Relaxed structures from a DFT study of a free-standing (-101) film of 8 cation layers cut from monoclinic (P21/c) HfO2; with 1 × (3 O replaced by 2 N) on each face per 35 Å² cell

They can include metastable forms, forms that only their symmetry keeps from distorting, and reference structures, such as a clean host or a free molecule. Many lattices were held, and may come from another functional. Learned potentials proposed many of the starting structures, and made any amorphous part.

A film (16 Hf, 4 N and 26 O atoms), relaxed in r2SCAN+rVV10:
46
Lattice="5.1829 0 0 0 6.6928 0 0 0 28.7" pbc="T T F"
O 3.159 4.38 6.981
O 4.016 1.096 7.327
O 1.507 0.977 7.462
Hf 2.743 2.652 7.839
Hf 2.828 6.158 7.775
O 0.925 3.133 8.571
Hf 0.147 1.1 8.998
O 1.348 5.805 9.22
N 3.958 6.141 9.448
N 3.776 2.651 9.635
Hf 5.041 4.372 9.796
O 1.495 1.28 10.601
Hf 2.421 6.093 11.057
O 1.31 4.12 11.273
Hf 2.795 2.589 11.569
O 3.867 4.509 11.571
O 3.652 0.75 12.019
O 1.022 6.225 12.598
Hf 0.223 4.329 13.13
O 1.297 2.375 13.239
O 3.927 2.794 13.472
Hf 5.008 0.871 13.609
O 4.207 5.674 14.099
O 1.615 4.476 14.601
Hf 2.416 2.586 15.092
O 1.335 0.663 15.228
O 3.887 1.081 15.46
Hf 2.815 5.82 15.57
O 3.614 3.925 16.101
O 1.062 2.706 16.681
Hf 0.204 0.867 17.13
O 1.277 5.64 17.129
O 3.902 6.029 17.427
Hf 5.013 4.055 17.643
O 4.087 2.177 18.098
Hf 2.45 5.778 18.904
N 1.185 0.807 19.064
N 1.367 4.009 19.252
O 3.939 4.344 19.48
Hf 2.739 2.359 19.702
O 3.518 0.324 20.128
Hf 0.152 0.806 20.86
Hf 0.238 3.993 20.925
O 4.099 2.481 21.238
O 1.425 2.361 21.372
O 0.568 5.771 21.719

A film (16 Hf, 4 N and 26 O atoms), relaxed in r2SCAN+rVV10:
46
Lattice="5.1829 0 0 0 6.6928 0 0 0 28.7" pbc="T T F"
O 3.243 4.376 7.011
O 1.571 1.003 7.367
O 4.075 1.033 7.394
Hf 2.835 2.63 7.843
Hf 2.795 6.137 7.789
O 1.014 3.058 8.622
Hf 0.268 1.064 8.982
N 1.355 5.837 9.228
O 3.974 6.133 9.458
N 3.834 2.628 9.637
Hf 5.142 4.357 9.793
O 1.511 1.307 10.666
Hf 2.389 6.095 11.086
O 1.328 4.093 11.306
Hf 2.852 2.591 11.55
O 3.904 4.539 11.527
O 3.72 0.751 11.969
O 1.061 6.21 12.629
Hf 0.23 4.314 13.143
O 1.311 2.364 13.273
O 3.935 2.801 13.452
Hf 5.012 0.874 13.597
O 4.193 5.673 14.068
O 1.602 4.466 14.631
Hf 2.421 2.573 15.101
O 1.343 0.647 15.247
O 3.902 1.082 15.424
Hf 2.822 5.826 15.555
O 3.653 3.929 16.069
O 1.131 2.695 16.732
Hf 0.261 0.855 17.149
O 1.315 5.6 17.171
O 3.921 6.046 17.391
Hf 4.981 4.043 17.611
O 4.102 2.138 18.032
Hf 2.553 5.783 18.905
N 1.241 0.817 19.061
O 1.384 4.01 19.241
N 3.947 4.301 19.469
Hf 2.859 2.384 19.716
O 3.605 0.389 20.077
Hf 0.242 0.817 20.855
Hf 0.203 4.005 20.909
O 1.482 2.413 21.304
O 4.162 2.445 21.331
O 0.649 5.764 21.689

A film (16 Hf, 4 N and 26 O atoms), relaxed in r2SCAN+rVV10:
46
Lattice="5.1829 0 0 0 6.6928 0 0 0 28.3" pbc="T T F"
O 3.229 4.399 7.002
O 1.56 1.026 7.36
O 4.063 1.056 7.387
Hf 2.823 2.654 7.836
Hf 2.784 6.159 7.782
O 1.003 3.081 8.614
Hf 0.257 1.087 8.974
N 1.343 5.858 9.221
O 3.963 6.155 9.452
N 3.824 2.652 9.631
Hf 5.132 4.381 9.791
O 1.504 1.331 10.653
Hf 2.376 6.115 11.08
O 1.318 4.114 11.304
Hf 2.843 2.614 11.538
O 3.892 4.564 11.525
O 3.7 0.769 11.971
O 1.032 6.235 12.608
Hf 0.221 4.342 13.147
O 1.297 2.381 13.265
O 3.928 2.819 13.439
Hf 4.996 0.888 13.593
O 4.191 5.695 14.09
O 1.605 4.505 14.621
Hf 2.408 2.588 15.064
O 1.337 0.635 15.246
O 3.89 1.103 15.434
Hf 2.828 5.847 15.604
O 3.64 3.933 16.045
O 1.057 2.73 16.6
Hf 0.253 0.856 17.12
O 1.321 5.621 17.238
O 3.932 6.045 17.418
Hf 4.998 4.084 17.521
O 4.166 2.209 18.024
N 1.365 0.948 18.968
O 1.449 3.837 19.09
Hf 2.421 5.795 19.112
O 4.013 4.321 19.436
Hf 2.954 2.317 19.677
O 3.761 0.363 19.996
Hf 0.385 0.819 20.764
Hf 0.404 3.966 20.805
N 1.294 5.745 21.059
O 1.611 2.411 21.298
O 4.257 2.48 21.259
